Relaxed structures from a DFT study of a vacancy of N in Si3N4 (P63/m)

They can include metastable forms and reference structures, such as a clean host or a free molecule. Learned potentials proposed many of the starting structures, and made any amorphous part.

A periodic cell (N95Si72, charge +1), relaxed in HSE06:
167
Lattice="0 -13.1593 0 11.3963 -6.5797 0 -3.7988 6.5797 11.6104" pbc="T T T"
N 8.618 -15.336 0.727
Si 5.39 -14.681 0.726
Si 10.016 -14.312 0.726
N 5.224 -12.951 0.726
N 1.374 -11.187 0.727
N 8.964 -11.153 0.726
Si -0.212 -10.488 0.726
Si 7.38 -10.489 0.726
N -0.001 -8.773 0.725
N 4.852 -8.767 0.726
Si 1.59 -8.099 0.726
Si 9.19 -8.103 0.725
Si 6.222 -7.729 0.726
N 1.403 -6.376 0.727
N 8.975 -6.398 0.726
N 5.165 -4.629 0.726
Si 3.583 -3.908 0.726
N 1.005 -2.159 0.726
N 3.798 -2.193 0.727
Si 2.421 -1.15 0.726
N 10.377 -17.579 2.173
Si 7.81 -15.831 2.178
N 6.223 -15.135 2.176
N 2.397 -13.361 2.176
N 9.977 -13.357 2.173
Si 5.174 -12.004 2.173
Si 2.206 -11.638 2.178
Si 9.806 -11.636 2.185
N 3.801 -10.963 2.173
N 6.576 -10.949 2.171
Si 4.013 -9.254 2.185
N 9.991 -8.569 2.17
N 2.437 -8.542 2.173
N 6.223 -6.801 2.17
Si 1.377 -5.429 2.178
Si 8.972 -5.428 2.185
Si 6.011 -5.06 2.173
N -0.004 -4.385 2.173
N 2.774 -4.402 2.176
N 7.598 -4.39 2.173
Si 0.21 -2.676 2.173
N 8.616 -15.334 3.628
Si 5.39 -14.679 3.627
Si 10.016 -14.311 3.628
N 5.223 -12.949 3.621
N 1.373 -11.189 3.628
N 8.968 -11.191 3.631
Si -0.213 -10.488 3.628
Si 7.392 -10.487 3.635
N -0.001 -8.773 3.617
N 4.817 -8.751 3.631
N 7.597 -8.773 3.568
Si 1.591 -8.099 3.627
Si 9.184 -8.094 3.635
Si 6.215 -7.738 3.635
N 1.405 -6.375 3.628
N 9.005 -6.376 3.631
N 5.167 -4.63 3.621
Si 3.586 -3.909 3.627
N 1.003 -2.16 3.621
N 3.798 -2.193 3.631
Si 2.418 -1.151 3.627
Si 5.178 -12.004 5.077
Si 2.207 -11.64 5.081
N 3.799 -10.966 5.077
N 6.579 -10.978 5.078
Si 4.007 -9.252 5.085
N 2.425 -8.548 5.079
N -1.408 -6.785 5.079
N 6.197 -6.789 5.078
Si 1.378 -5.427 5.08
Si 8.977 -5.424 5.085
Si -1.59 -5.063 5.085
Si 6.008 -5.063 5.077
N -0.001 -4.386 5.077
N 2.778 -4.403 5.078
N 7.597 -4.387 5.077
Si 0.207 -2.672 5.077
Si 7.809 -2.672 5.081
N -1.381 -1.973 5.078
N 6.222 -1.972 5.078
N 2.394 -0.205 5.078
N -1.019 2.174 5.079
N 8.613 -15.33 6.534
N 5.21 -12.954 6.527
N 1.372 -11.194 6.534
N 8.97 -11.191 6.533
Si -0.212 -10.487 6.532
Si 7.387 -10.487 6.533
N -0.001 -8.773 6.529
N 4.816 -8.753 6.533
N 7.597 -8.773 6.519
Si 1.589 -8.099 6.532
Si 9.186 -8.097 6.533
Si -1.379 -7.733 6.532
Si 6.217 -7.734 6.533
N 1.41 -6.374 6.533
N 9.005 -6.375 6.533
N 5.169 -4.616 6.527
Si 3.587 -3.908 6.528
N 1.015 -2.17 6.527
N 3.798 -2.193 6.545
Si 5.388 -1.519 6.528
Si 2.419 -1.153 6.528
Si 5.178 -12.004 7.977
N 3.798 -10.967 7.985
N 6.579 -10.985 7.983
Si 4.009 -9.251 7.984
N 2.424 -8.55 7.984
N -1.406 -6.784 7.984
N 6.19 -6.785 7.983
Si 1.379 -5.425 7.983
Si -1.591 -5.061 7.984
Si 6.008 -5.063 7.977
N 0 -4.386 7.985
N 2.779 -4.398 7.984
N 7.596 -4.386 7.985
Si 0.208 -2.672 7.977
Si 7.806 -2.672 7.983
N -1.375 -1.969 7.983
N 6.217 -1.973 7.984
N 2.398 -0.208 7.984
Si -2.42 1.153 7.984
Si 2.209 1.517 7.983
N -1.02 2.175 7.984
Si 7.385 -10.489 9.436
N -0.001 -8.773 9.435
N 4.818 -8.755 9.436
N 7.597 -8.773 9.441
Si 1.591 -8.099 9.435
Si -1.38 -7.731 9.435
Si 6.217 -7.731 9.436
N 1.424 -6.369 9.44
N -2.426 -4.609 9.436
N 5.169 -4.612 9.43
Si 3.592 -3.908 9.426
N 1.018 -2.171 9.43
Si -2.208 -1.519 9.436
Si 5.385 -1.514 9.427
Si 2.416 -1.158 9.427
N -2.394 0.204 9.436
N 5.207 0.203 9.43
N 1.369 1.95 9.44
Si -0.213 2.671 9.435
N -2.796 4.419 9.44
N 3.798 -2.193 9.494
Si 5.173 -12.008 10.876
N 3.799 -10.97 10.889
N 6.578 -10.999 10.889
Si 4.011 -9.251 10.886
N 2.425 -8.555 10.886
N -1.402 -6.781 10.886
N 6.179 -6.777 10.89
Si 1.375 -5.424 10.888
Si -1.592 -5.059 10.886
Si 6.007 -5.056 10.876
N 0.002 -4.384 10.889
N 2.777 -4.369 10.891
N 7.593 -4.385 10.89
Si 0.214 -2.675 10.877
Si 7.807 -2.676 10.888
N -1.362 -1.963 10.889
N 6.192 -1.989 10.891
N 2.425 -0.222 10.891
Si -2.421 1.151 10.886
Si 2.212 1.52 10.888
N -1.025 2.177 10.886

A periodic cell (N95Si72, net moment 1 μB), relaxed in HSE06:
167
Lattice="0 -13.1593 0 11.3963 -6.5797 0 -3.7988 6.5797 11.6104" pbc="T T T"
N 8.61 -15.338 0.725
Si 5.39 -14.68 0.726
Si 9.998 -14.296 0.724
N 5.19 -12.957 0.725
N 1.354 -11.196 0.729
N 8.911 -11.061 0.723
Si -0.219 -10.465 0.728
Si 7.27 -10.356 0.723
N -0.012 -8.75 0.725
N 4.779 -8.741 0.726
Si 1.581 -8.088 0.726
Si 9.247 -8.012 0.727
Si 6.355 -7.932 0.726
N 1.391 -6.367 0.726
N 9.116 -6.295 0.727
N 5.166 -4.666 0.726
Si 3.593 -3.926 0.727
N 1.034 -2.177 0.727
N 3.807 -2.208 0.728
Si 2.434 -1.158 0.728
N 6.28 -6.862 2.14
N 10.378 -17.522 2.193
Si 7.802 -15.839 2.176
N 6.224 -15.128 2.177
N 2.396 -13.369 2.182
N 9.95 -13.332 2.163
Si 5.156 -12.009 2.178
Si 2.194 -11.644 2.182
Si 9.771 -11.597 2.161
N 3.78 -10.967 2.182
N 6.553 -10.985 2.187
Si 3.993 -9.249 2.174
N 2.41 -8.544 2.179
N 10.058 -8.513 2.181
Si 1.362 -5.42 2.176
Si 8.997 -5.396 2.189
Si 6.024 -5.13 2.156
N -0.017 -4.377 2.169
N 2.772 -4.41 2.175
N 7.592 -4.397 2.176
Si 0.228 -2.669 2.178
N 8.611 -15.329 3.625
Si 5.392 -14.682 3.629
Si 10.002 -14.292 3.618
N 5.199 -12.959 3.63
N 1.364 -11.19 3.639
N 8.965 -11.185 3.633
Si -0.211 -10.464 3.641
Si 7.38 -10.5 3.625
N 4.812 -8.752 3.625
N 7.613 -8.789 3.562
N -0.01 -8.749 3.631
Si 1.583 -8.088 3.63
Si 9.2 -8.088 3.618
Si 6.228 -7.753 3.615
N 1.398 -6.366 3.627
N 9.019 -6.366 3.629
N 5.171 -4.67 3.604
Si 3.597 -3.929 3.62
N 1.032 -2.181 3.634
N 3.809 -2.21 3.633
Si 2.433 -1.162 3.633
Si 5.173 -12.007 5.08
Si 2.207 -11.644 5.087
N 3.796 -10.966 5.083
N 6.575 -10.984 5.079
Si 4.007 -9.25 5.078
N 2.423 -8.545 5.078
N -1.415 -6.779 5.079
N 6.207 -6.801 5.068
Si 1.377 -5.424 5.079
Si 8.981 -5.423 5.082
Si -1.591 -5.057 5.08
Si 6.013 -5.078 5.066
N -0.001 -4.383 5.081
N 2.786 -4.413 5.075
N 7.598 -4.388 5.075
Si 0.213 -2.67 5.081
Si 7.81 -2.674 5.078
N -1.372 -1.965 5.076
N 6.224 -1.973 5.081
N 2.401 -0.21 5.085
N -1.019 2.184 5.089
N 8.616 -15.331 6.53
N 5.21 -12.956 6.532
N 1.373 -11.204 6.545
N 8.969 -11.19 6.532
Si -0.208 -10.488 6.541
Si 7.387 -10.487 6.527
N 0.001 -8.773 6.533
N 4.815 -8.752 6.53
N 7.6 -8.773 6.514
Si 1.59 -8.098 6.531
Si 9.189 -8.095 6.528
Si -1.378 -7.732 6.528
Si 6.219 -7.736 6.528
N 1.404 -6.374 6.53
N 9.007 -6.372 6.532
N 5.175 -4.62 6.517
Si 3.592 -3.915 6.525
N 1.017 -2.171 6.534
N 3.803 -2.2 6.546
Si 5.392 -1.521 6.534
Si 2.425 -1.16 6.537
Si 5.182 -12.004 7.981
N 3.798 -10.969 7.986
N 6.576 -10.973 7.977
Si 4.01 -9.254 7.983
N 2.426 -8.552 7.982
N -1.403 -6.786 7.983
N 6.184 -6.781 7.977
Si 1.373 -5.427 7.981
Si -1.593 -5.061 7.984
Si 6.009 -5.059 7.975
N -0.003 -4.384 7.983
N 2.778 -4.408 7.976
N 7.598 -4.384 7.98
Si 0.208 -2.669 7.985
Si 7.812 -2.67 7.983
N -1.377 -1.964 7.983
N 6.225 -1.967 7.988
N 2.412 -0.222 7.995
Si -2.42 1.157 7.983
Si 2.213 1.501 7.995
N -1.013 2.168 7.99
Si 7.386 -10.463 9.425
N 0.01 -8.789 9.436
N 4.812 -8.75 9.436
N 7.588 -8.749 9.427
Si 1.593 -8.102 9.434
Si -1.367 -7.74 9.432
Si 6.203 -7.713 9.44
N 1.399 -6.379 9.431
N -2.435 -4.608 9.431
N 5.167 -4.607 9.421
Si 3.582 -3.922 9.431
N 1.013 -2.171 9.438
Si -2.216 -1.508 9.432
Si 5.401 -1.51 9.444
Si 2.43 -1.174 9.448
N -2.401 0.214 9.435
N 5.221 0.213 9.434
Si -0.202 2.652 9.445
N -2.767 4.399 9.43
N 3.814 -2.211 9.499
N 1.372 1.909 9.458
Si 5.198 -11.976 10.875
N 3.793 -10.976 10.885
N 6.579 -10.941 10.873
Si 4.004 -9.26 10.885
N 2.426 -8.548 10.886
N -1.403 -6.789 10.885
N 6.151 -6.752 10.894
Si 1.357 -5.43 10.883
Si -1.605 -5.064 10.886
Si 5.972 -5.018 10.896
N -0.019 -4.387 10.883
N 2.755 -4.406 10.869
N 7.58 -4.377 10.891
Si 0.195 -2.67 10.889
Si 7.826 -2.669 10.886
N -1.389 -1.965 10.882
N 6.259 -1.934 10.882
N 2.482 -0.282 10.923
Si -2.436 1.159 10.887
Si 2.225 1.45 10.906
N -1.027 2.169 10.889

A periodic cell (N95Si72, net moment 1 μB), relaxed in HSE06:
167
Lattice="0 -13.1593 0 11.3963 -6.5797 0 -3.7988 6.5797 11.6104" pbc="T T T"
N 8.615 -15.322 0.727
Si 5.378 -14.691 0.726
Si 10.021 -14.305 0.725
N 5.174 -12.972 0.725
N 1.368 -11.189 0.728
N 8.936 -11.184 0.724
Si -0.206 -10.467 0.727
Si 7.314 -10.53 0.723
N 0.013 -8.755 0.724
N 4.926 -8.776 0.724
Si 1.605 -8.084 0.724
Si 9.1 -7.999 0.727
Si 6.484 -7.847 0.724
N 1.391 -6.364 0.724
N 9.121 -6.275 0.727
N 5.173 -4.643 0.725
Si 3.591 -3.926 0.726
N 0.995 -2.151 0.726
N 3.79 -2.209 0.727
Si 2.416 -1.155 0.727
N 9.964 -8.549 2.149
N 10.387 -17.517 2.192
Si 7.806 -15.824 2.179
N 6.217 -15.13 2.18
N 2.395 -13.362 2.178
N 9.985 -13.356 2.176
Si 5.145 -12.035 2.184
Si 2.206 -11.635 2.179
Si 9.79 -11.633 2.173
N 6.567 -11.055 2.199
N 3.795 -10.962 2.175
Si 4.049 -9.247 2.158
N 2.459 -8.53 2.165
N 6.273 -6.824 2.159
Si 1.363 -5.415 2.173
Si 9 -5.384 2.19
Si 6.026 -5.1 2.164
N -0.019 -4.372 2.17
N 2.774 -4.412 2.173
N 7.599 -4.379 2.181
Si 0.173 -2.655 2.163
N 8.616 -15.325 3.633
Si 5.377 -14.693 3.634
Si 10.022 -14.306 3.629
N 5.176 -12.974 3.641
N 1.375 -11.188 3.635
N 8.967 -11.198 3.632
Si -0.2 -10.466 3.64
Si 7.38 -10.514 3.624
N 0.015 -8.756 3.63
N 4.824 -8.756 3.629
N 7.59 -8.795 3.562
Si 1.609 -8.088 3.618
Si 9.174 -8.093 3.616
Si 6.222 -7.741 3.618
N 1.403 -6.368 3.621
N 9.019 -6.366 3.626
N 5.171 -4.649 3.612
Si 3.59 -3.928 3.621
N 0.989 -2.156 3.614
N 3.788 -2.211 3.632
Si 2.412 -1.159 3.625
Si 5.171 -12.015 5.084
Si 2.209 -11.646 5.084
N 3.798 -10.969 5.083
N 6.576 -10.996 5.08
Si 4.012 -9.255 5.077
N 2.432 -8.544 5.075
N -1.406 -6.785 5.085
N 6.204 -6.795 5.073
Si 1.375 -5.427 5.076
Si 8.983 -5.424 5.081
Si -1.59 -5.063 5.081
Si 6.012 -5.071 5.071
N -0.002 -4.385 5.076
N 2.781 -4.414 5.076
N 7.6 -4.388 5.078
Si 0.2 -2.669 5.071
Si 7.808 -2.672 5.083
N -1.388 -1.972 5.07
N 6.217 -1.98 5.085
N 2.39 -0.212 5.08
N -1.016 2.182 5.085
N 8.607 -15.329 6.539
N 5.209 -12.96 6.537
N 1.374 -11.199 6.539
N 8.97 -11.194 6.532
Si -0.208 -10.49 6.539
Si 7.387 -10.491 6.527
N 0 -8.776 6.533
N 4.817 -8.755 6.53
N 7.598 -8.777 6.514
Si 1.59 -8.102 6.526
Si 9.187 -8.098 6.529
Si -1.381 -7.735 6.535
Si 6.219 -7.737 6.527
N 1.403 -6.379 6.524
N 9.007 -6.374 6.531
N 5.172 -4.621 6.521
Si 3.587 -3.918 6.527
N 1.011 -2.174 6.523
N 3.794 -2.202 6.546
Si 5.384 -1.525 6.538
Si 2.416 -1.16 6.53
Si 5.184 -12.006 7.984
N 3.801 -10.969 7.986
N 6.581 -10.978 7.981
Si 4.011 -9.253 7.983
N 2.422 -8.557 7.98
N -1.411 -6.789 7.987
N 6.194 -6.786 7.976
Si 1.371 -5.435 7.977
Si -1.591 -5.065 7.984
Si 6.008 -5.064 7.975
N -0.002 -4.389 7.979
N 2.778 -4.418 7.977
N 7.596 -4.384 7.982
Si 0.211 -2.675 7.98
Si 7.798 -2.669 7.991
N -1.369 -1.963 7.98
N 6.207 -1.976 7.995
N 2.404 -0.217 7.985
Si -2.422 1.154 7.983
Si 2.214 1.508 7.99
N -1.017 2.169 7.987
Si 7.397 -10.466 9.424
N -0.01 -8.79 9.435
N 7.613 -8.756 9.427
N 4.819 -8.746 9.433
Si 1.579 -8.113 9.429
Si -1.387 -7.739 9.44
Si 6.223 -7.726 9.433
N 1.376 -6.394 9.42
N -2.424 -4.607 9.432
N 5.168 -4.619 9.424
Si 3.581 -3.935 9.433
N 1.024 -2.176 9.428
Si -2.19 -1.508 9.439
Si 5.375 -1.515 9.448
Si 2.423 -1.162 9.44
N -2.395 0.213 9.436
N 5.221 0.212 9.439
N 1.373 1.93 9.448
Si -0.208 2.652 9.442
N -2.81 4.424 9.449
N 3.791 -2.216 9.498
Si 5.202 -11.964 10.875
N 3.8 -10.959 10.882
N 6.588 -10.938 10.872
Si 4.007 -9.244 10.885
N 2.419 -8.55 10.883
N -1.404 -6.782 10.887
N 6.187 -6.776 10.885
Si 1.345 -5.455 10.877
Si -1.593 -5.056 10.887
Si 5.992 -5.054 10.885
N 2.768 -4.477 10.859
N -0.004 -4.382 10.887
N 7.579 -4.372 10.889
Si 0.25 -2.667 10.9
Si 7.771 -2.655 10.899
N -1.34 -1.95 10.892
N 6.164 -1.97 10.915
N 2.474 -0.244 10.899
Si -2.436 1.164 10.886
Si 2.227 1.479 10.897
N -1.025 2.168 10.888

A periodic cell (N95Si72, charge -1), relaxed in HSE06:
167
Lattice="0 -13.1593 0 11.3963 -6.5797 0 -3.7988 6.5797 11.6104" pbc="T T T"
N 8.641 -15.344 0.724
Si 5.376 -14.658 0.725
Si 10.107 -14.415 0.72
Si 2.389 -14.246 0.723
N 5.157 -12.938 0.724
N 8.947 -11.225 0.713
Si 0.222 -10.682 0.722
Si 7.362 -10.504 0.72
N 0.11 -8.869 0.722
N 4.826 -8.759 0.728
N 7.594 -8.788 0.726
Si 1.626 -8.081 0.725
Si 9.181 -8.103 0.724
Si 6.222 -7.735 0.732
N 1.415 -6.365 0.725
N 8.992 -6.387 0.725
N 5.171 -4.589 0.738
Si 3.579 -3.877 0.731
N 1.013 -2.164 0.722
N 3.775 -2.154 0.726
N 10.468 -17.645 2.149
N 10.039 -13.403 2.149
Si 9.807 -11.679 2.146
Si 7.818 -15.832 2.166
N 6.229 -15.114 2.169
N 2.32 -13.298 2.176
Si 5.107 -11.989 2.176
Si 2.05 -11.517 2.245
N 6.54 -10.988 2.169
N 3.732 -10.944 2.187
Si 4.015 -9.248 2.183
N 10.019 -8.553 2.175
N 2.458 -8.507 2.184
N 6.183 -6.782 2.182
Si 1.378 -5.422 2.177
Si 9.024 -5.417 2.165
Si 6.018 -5.053 2.184
N -0.008 -4.39 2.164
N 2.774 -4.392 2.18
N 7.613 -4.388 2.18
Si 0.209 -2.671 2.172
N 8.62 -15.335 3.621
Si 5.383 -14.667 3.619
Si 10.035 -14.33 3.612
N 5.181 -12.946 3.624
N 8.957 -11.225 3.585
Si -0.206 -10.512 3.624
Si 7.376 -10.5 3.609
N 0.008 -8.788 3.626
N 4.829 -8.761 3.638
N 7.6 -8.784 3.624
Si 1.592 -8.104 3.628
Si 9.186 -8.095 3.625
Si 6.225 -7.736 3.631
N 1.41 -6.375 3.627
N 8.993 -6.376 3.628
N 5.168 -4.6 3.632
Si 3.581 -3.889 3.628
N 1.016 -2.167 3.624
N 3.786 -2.171 3.616
Si 2.403 -1.114 3.616
N 1.366 -11.178 3.794
Si -1.591 -5.074 5.031
Si 5.176 -12.007 5.082
N 3.808 -10.964 5.118
N 6.579 -10.992 5.067
Si 4.015 -9.252 5.087
N 2.436 -8.539 5.083
N -1.395 -6.796 5.059
N 6.19 -6.786 5.082
Si 1.379 -5.427 5.074
Si 8.969 -5.426 5.077
Si 6.002 -5.062 5.081
N -0.002 -4.388 5.055
N 2.779 -4.401 5.08
N 7.587 -4.386 5.08
Si 0.213 -2.672 5.073
Si 7.808 -2.673 5.07
N -1.372 -1.968 5.077
N 6.223 -1.962 5.071
N 2.403 -0.209 5.101
N -1.041 2.182 5.09
Si 2.222 -11.647 5.161
N 8.613 -15.332 6.523
N 5.204 -12.959 6.532
N 8.969 -11.198 6.462
Si -0.215 -10.495 6.535
Si 7.385 -10.494 6.519
N 0.007 -8.782 6.527
N 7.601 -8.777 6.525
N 4.817 -8.748 6.54
Si 1.594 -8.101 6.532
Si 9.19 -8.098 6.529
Si -1.372 -7.744 6.515
Si 6.223 -7.736 6.535
N 1.41 -6.377 6.525
N 8.999 -6.374 6.532
N 5.168 -4.62 6.536
Si 3.587 -3.912 6.535
N 1.022 -2.176 6.527
N 3.803 -2.201 6.537
Si 5.39 -1.52 6.528
Si 2.424 -1.16 6.54
N 1.367 -11.2 6.592
Si -1.577 -5.068 7.896
N 0.009 -4.385 7.944
Si 5.173 -12.007 7.986
N 3.791 -10.967 8
N 6.559 -10.977 7.965
Si 4.01 -9.254 7.991
N 2.427 -8.539 7.991
N -1.397 -6.79 7.953
N 6.198 -6.79 7.987
Si 1.377 -5.428 7.976
Si 6.005 -5.069 7.988
N 2.783 -4.416 7.983
N 7.592 -4.386 7.984
Si 0.214 -2.673 7.978
Si 7.81 -2.671 7.979
N -1.363 -1.956 7.978
N 6.223 -1.974 7.98
N 2.396 -0.211 7.997
Si -2.423 1.155 7.984
Si 2.204 1.514 8.024
N -1.026 2.183 7.993
N -2.433 -4.597 9.262
Si 7.391 -10.509 9.431
N -0.013 -8.751 9.447
N 4.822 -8.754 9.439
N 7.605 -8.785 9.426
Si 1.584 -8.088 9.441
Si -1.396 -7.694 9.44
Si 6.235 -7.747 9.437
N 1.381 -6.366 9.433
N 5.16 -4.644 9.443
Si 3.578 -3.922 9.442
N 1.03 -2.184 9.429
N 3.802 -2.206 9.44
Si -2.208 -1.521 9.432
Si 5.388 -1.517 9.433
Si 2.426 -1.16 9.444
N -2.392 0.207 9.433
N 5.198 0.202 9.434
Si -0.219 2.691 9.444
N -2.784 4.414 9.429
N 1.367 1.978 9.464
Si -1.75 -4.939 10.812
Si 5.226 -11.996 10.896
N 6.668 -11.063 10.907
N 3.815 -10.968 10.891
Si 4.02 -9.253 10.894
N 2.43 -8.535 10.892
N 6.239 -6.821 10.899
N -1.479 -6.719 10.879
Si 1.308 -5.409 10.882
Si 6.008 -5.097 10.888
N -0.068 -4.364 10.876
N 2.742 -4.41 10.882
N 7.589 -4.389 10.883
Si 0.215 -2.669 10.883
Si 7.806 -2.671 10.883
N 6.22 -1.974 10.883
N -1.341 -1.926 10.877
N 2.386 -0.204 10.893
Si -2.421 1.158 10.884
Si 2.219 1.526 10.904
N -1.027 2.189 10.892

A periodic cell (N95Si72, charge +1), relaxed in DD-r2SCAN (24.8% exact exchange):
167
Lattice="0 -13.1054 0 11.3496 -6.5527 0 -3.7832 6.5527 11.5686" pbc="T T T"
N 8.58 -15.274 0.724
Si 5.367 -14.619 0.723
Si 9.974 -14.256 0.724
N 5.202 -12.895 0.723
N 1.37 -11.143 0.724
N 8.93 -11.11 0.723
Si 7.353 -10.45 0.723
Si -0.208 -10.445 0.724
N -0.001 -8.737 0.722
N 4.829 -8.732 0.723
Si 1.582 -8.063 0.724
Si 9.155 -8.065 0.723
Si 6.19 -7.697 0.723
N 8.938 -6.369 0.723
N 1.397 -6.347 0.724
N 5.146 -4.611 0.723
Si 3.571 -3.892 0.723
N 0.999 -2.152 0.723
N 3.782 -2.184 0.724
Si 2.409 -1.147 0.723
N 10.336 -17.505 2.165
Si 7.775 -15.765 2.17
N 6.195 -15.072 2.168
N 2.387 -13.309 2.168
N 9.937 -13.305 2.165
Si 5.154 -11.953 2.166
Si 2.198 -11.594 2.17
Si 9.767 -11.592 2.178
N 3.785 -10.919 2.165
N 6.551 -10.903 2.163
Si 3.993 -9.216 2.178
N 2.424 -8.507 2.165
N 9.949 -8.532 2.163
N 6.197 -6.776 2.163
Si 1.374 -5.405 2.17
Si 8.937 -5.403 2.178
Si 5.987 -5.041 2.166
N -0.004 -4.367 2.165
N 2.765 -4.383 2.168
N 7.566 -4.372 2.165
Si 0.206 -2.665 2.166
N 8.579 -15.273 3.615
Si 5.367 -14.616 3.614
Si 9.973 -14.255 3.615
N 5.201 -12.893 3.608
N 1.369 -11.144 3.615
N 8.934 -11.146 3.618
Si -0.209 -10.446 3.615
Si 7.364 -10.445 3.623
N -0.001 -8.737 3.605
N 4.795 -8.717 3.618
N 7.566 -8.737 3.56
Si 1.583 -8.063 3.615
Si 9.145 -8.058 3.622
Si 6.188 -7.708 3.622
N 1.399 -6.347 3.615
N 8.968 -6.348 3.618
N 5.148 -4.612 3.608
Si 3.574 -3.894 3.614
N 0.998 -2.154 3.608
N 3.782 -2.185 3.618
Si 2.407 -1.149 3.614
Si 5.159 -11.953 5.059
Si 2.199 -11.595 5.062
N 3.783 -10.921 5.059
N 6.553 -10.932 5.06
Si 3.987 -9.213 5.067
N 2.412 -8.512 5.061
N -1.402 -6.76 5.061
N 6.171 -6.763 5.06
Si 1.374 -5.403 5.062
Si 8.942 -5.4 5.067
Si -1.582 -5.045 5.067
Si 5.984 -5.045 5.059
N -0.001 -4.368 5.059
N 2.768 -4.384 5.06
N 7.565 -4.369 5.059
Si 0.204 -2.661 5.059
Si 7.774 -2.661 5.062
N -1.377 -1.963 5.06
N 6.195 -1.963 5.06
N 2.384 -0.206 5.06
N -1.013 2.166 5.061
N 8.576 -15.269 6.51
N 5.188 -12.899 6.504
N 1.368 -11.149 6.51
N 8.935 -11.147 6.509
Si -0.208 -10.444 6.508
Si 7.36 -10.445 6.51
N -0.001 -8.737 6.506
N 4.794 -8.718 6.509
N 7.566 -8.737 6.496
Si 1.582 -8.063 6.508
Si 9.148 -8.062 6.51
Si -1.375 -7.704 6.508
Si 6.19 -7.705 6.51
N 1.404 -6.346 6.51
N 8.968 -6.346 6.509
N 5.151 -4.597 6.503
Si 3.575 -3.892 6.504
N 1.009 -2.163 6.504
N 3.783 -2.184 6.52
Si 5.365 -1.51 6.504
Si 2.407 -1.151 6.504
Si 5.158 -11.953 7.948
Si 5.985 -5.045 7.948
Si 0.204 -2.661 7.948
N 3.782 -10.922 7.956
N 6.554 -10.939 7.955
Si 3.99 -9.213 7.956
N 2.412 -8.514 7.955
N -1.4 -6.759 7.955
N 6.165 -6.76 7.955
Si 1.375 -5.401 7.954
Si -1.584 -5.043 7.956
N 0 -4.368 7.956
N 2.77 -4.379 7.955
N 7.565 -4.368 7.956
Si 7.772 -2.661 7.954
N -1.371 -1.96 7.955
N 6.19 -1.964 7.955
N 2.388 -0.21 7.955
Si -2.408 1.151 7.956
Si 2.2 1.509 7.954
N -1.014 2.167 7.955
Si 7.357 -10.446 9.402
N -0.001 -8.737 9.401
N 4.796 -8.72 9.402
N 7.566 -8.737 9.407
Si 1.584 -8.063 9.401
Si -1.376 -7.702 9.401
Si 6.19 -7.702 9.402
N 1.418 -6.341 9.406
N -2.414 -4.591 9.402
N 5.15 -4.594 9.396
Si 3.58 -3.892 9.392
N 1.012 -2.164 9.396
Si -2.2 -1.51 9.402
Si 5.362 -1.506 9.392
Si 2.405 -1.155 9.392
N -2.385 0.206 9.402
N 5.185 0.205 9.396
N 1.365 1.941 9.406
Si -0.209 2.659 9.401
N -2.785 4.399 9.406
N 3.782 -2.184 9.455
Si 5.154 -11.956 10.837
N 3.783 -10.925 10.85
Si 3.992 -9.213 10.847
N 2.412 -8.519 10.847
N -1.396 -6.756 10.847
Si 1.371 -5.4 10.848
Si -1.585 -5.041 10.847
Si 5.984 -5.039 10.837
N 0.002 -4.366 10.85
N 7.562 -4.367 10.85
Si 0.21 -2.664 10.837
Si 7.773 -2.665 10.848
Si -2.409 1.148 10.847
Si 2.204 1.512 10.848
N -1.018 2.169 10.847
N 6.553 -10.952 10.85
N 6.154 -6.752 10.85
N 2.768 -4.351 10.851
N -1.359 -1.954 10.85
N 6.165 -1.98 10.851
N 2.414 -0.223 10.851
